Relaxed crystal structures

V4Ir2CN (P-3m1), relaxed in r2SCAN:
{"group": "P-3m1", "cell": {"a": 2.839, "c": 12.948}, "sites": [["V", "2d", "1/3", "2/3", 0.0877], ["V", "2d", "1/3", "2/3", 0.415], ["Ir", "2d", "1/3", "2/3", 0.7484], ["C", "1a", 0, 0, 0], ["N", "1b", 0, 0, 0.5]]}

V3Cr2IrSi2 (Pmm2), relaxed in r2SCAN:
{"group": "Pmm2", "cell": {"a": 4.618, "b": 4.574, "c": 4.761}, "sites": [["Ir", "1a", 0, 0, 0], ["V", "1a", 0, 0, 0.4963], ["Cr", "2f", 0.2497, 0.5, 0.2604], ["V", "2h", 0.5, 0.2509, 0.7491], ["Si", "1b", 0, 0.5, 0.7494], ["Si", "1c", 0.5, 0, 0.2587]]}

V3Cr2IrSi2 (Pmm2), no spin, relaxed in r2SCAN:
{"group": "Pmm2", "cell": {"a": 4.6, "b": 4.547, "c": 4.723}, "sites": [["Ir", "1a", 0, 0, 0], ["V", "1a", 0, 0, 0.4966], ["Cr", "2f", 0.2477, 0.5, 0.2691], ["V", "2h", 0.5, 0.2523, 0.7551], ["Si", "1b", 0, 0.5, 0.7598], ["Si", "1c", 0.5, 0, 0.2636]]}

V4FeIrSi2 (Pm), relaxed in r2SCAN:
{"group": "Pm", "cell": {"a": 4.646, "b": 4.567, "c": 4.753, "beta": 89.89}, "sites": [["Ir", "1a", 0, 0, 0], ["V", "1a", 0.0006, 0, 0.4954], ["Fe", "1b", 0.2641, 0.5, 0.2643], ["V", "1b", 0.7656, 0.5, 0.2634], ["V", "2c", 0.509, 0.2526, 0.7518], ["Si", "1b", 0.0113, 0.5, 0.7525], ["Si", "1a", 0.4979, 0, 0.2593]]}

V4CrIrSi2 (Pm), relaxed in r2SCAN:
{"group": "Pm", "cell": {"a": 4.621, "b": 4.599, "c": 4.752, "beta": 89.89}, "sites": [["Ir", "1a", 0, 0, 0], ["V", "1a", 0.0003, 0, 0.4981], ["Cr", "1b", 0.2554, 0.5, 0.2582], ["V", "1b", 0.7541, 0.5, 0.2563], ["V", "2c", 0.5022, 0.2511, 0.7486], ["Si", "1b", 0.0028, 0.5, 0.7462], ["Si", "1a", 0.4981, 0, 0.2591]]}

V5IrBeSi (Pmm2), no spin, relaxed in r2SCAN:
{"group": "Pmm2", "cell": {"a": 4.573, "b": 4.588, "c": 4.749}, "sites": [["Ir", "1a", 0, 0, 0], ["V", "1a", 0, 0, 0.4932], ["V", "2f", 0.2555, 0.5, 0.2494], ["V", "2h", 0.5, 0.251, 0.7442], ["Si", "1b", 0, 0.5, 0.7344], ["Be", "1c", 0.5, 0, 0.2527]]}

V5Ir2Si (Pmm2), no spin, relaxed in r2SCAN:
{"group": "Pmm2", "cell": {"a": 4.654, "b": 4.723, "c": 4.826}, "sites": [["Ir", "1a", 0, 0, 0], ["V", "1a", 0, 0, 0.4922], ["V", "2f", 0.2579, 0.5, 0.2201], ["V", "2h", 0.5, 0.2485, 0.7193], ["Ir", "1b", 0, 0.5, 0.7218], ["Si", "1c", 0.5, 0, 0.2318]]}

V11Ir2Si3 (Pmm2), relaxed in r2SCAN:
{"group": "Pmm2", "cell": {"a": 9.34, "b": 4.711, "c": 4.741}, "sites": [["Ir", "1a", 0, 0, 0], ["V", "1a", 0, 0, 0.4916], ["V", "1c", 0.5, 0, 0.988], ["V", "1c", 0.5, 0, 0.4888], ["V", "2f", 0.1242, 0.5, 0.2272], ["V", "2f", 0.3676, 0.5, 0.2353], ["V", "4i", 0.2518, 0.2494, 0.7361], ["Ir", "1b", 0, 0.5, 0.7248], ["Si", "1d", 0.5, 0.5, 0.7343], ["Si", "2e", 0.2554, 0, 0.24]]}
